Relaxed crystal structures

Ca2Co2I (P63/mmc), relaxed in r2SCAN:
{"group": "P6_3/mmc", "cell": {"a": 3.978, "c": 17.586}, "sites": [["Ca", "4e", 0, 0, 0.111], ["Co", "4f", "1/3", "2/3", 0.5017], ["I", "2c", "1/3", "2/3", 0.25]]}

Ca2Co2Br (P63/mmc), relaxed in r2SCAN:
{"group": "P6_3/mmc", "cell": {"a": 3.905, "c": 16.843}, "sites": [["Ca", "4e", 0, 0, 0.1174], ["Co", "4f", "1/3", "2/3", 0.5026], ["Br", "2c", "1/3", "2/3", 0.25]]}

Ca6Co6IBr2 (P-6m2), relaxed in r2SCAN:
{"group": "P-6m2", "cell": {"a": 3.929, "c": 25.652}, "sites": [["I", "1c", "1/3", "2/3", 0], ["Ca", "2g", 0, 0, 0.0957], ["Ca", "2g", 0, 0, 0.2492], ["Ca", "2g", 0, 0, 0.4233], ["Co", "2h", "1/3", "2/3", 0.1739], ["Co", "2i", "2/3", "1/3", 0.1709], ["Br", "2i", "2/3", "1/3", 0.3361], ["Co", "1d", "1/3", "2/3", 0.5], ["Co", "1f", "2/3", "1/3", 0.5]]}

Mg2Co2I (P63/mmc), relaxed in r2SCAN:
{"group": "P6_3/mmc", "cell": {"a": 3.831, "c": 15.994}, "sites": [["Mg", "4e", 0, 0, 0.1045], ["Co", "4f", "1/3", "2/3", 0.501], ["I", "2c", "1/3", "2/3", 0.25]]}

Pr2Co2I (P63/mmc), relaxed in r2SCAN:
{"group": "P6_3/mmc", "cell": {"a": 4.081, "c": 17.794}, "sites": [["Pr", "4e", 0, 0, 0.1064], ["Co", "4f", "1/3", "2/3", 0.5023], ["I", "2c", "1/3", "2/3", 0.25]]}

Ba2Ca4Co6I3 (P-6m2), relaxed in r2SCAN:
{"group": "P-6m2", "cell": {"a": 4.044, "c": 27.523}, "sites": [["I", "1c", "1/3", "2/3", 0], ["Ca", "2g", 0, 0, 0.0884], ["Ca", "2g", 0, 0, 0.2287], ["Ba", "2g", 0, 0, 0.4175], ["Co", "2h", "1/3", "2/3", 0.1593], ["Co", "2i", "2/3", "1/3", 0.1574], ["I", "2i", "2/3", "1/3", 0.3155], ["Co", "1d", "1/3", "2/3", 0.5], ["Co", "1f", "2/3", "1/3", 0.5]]}
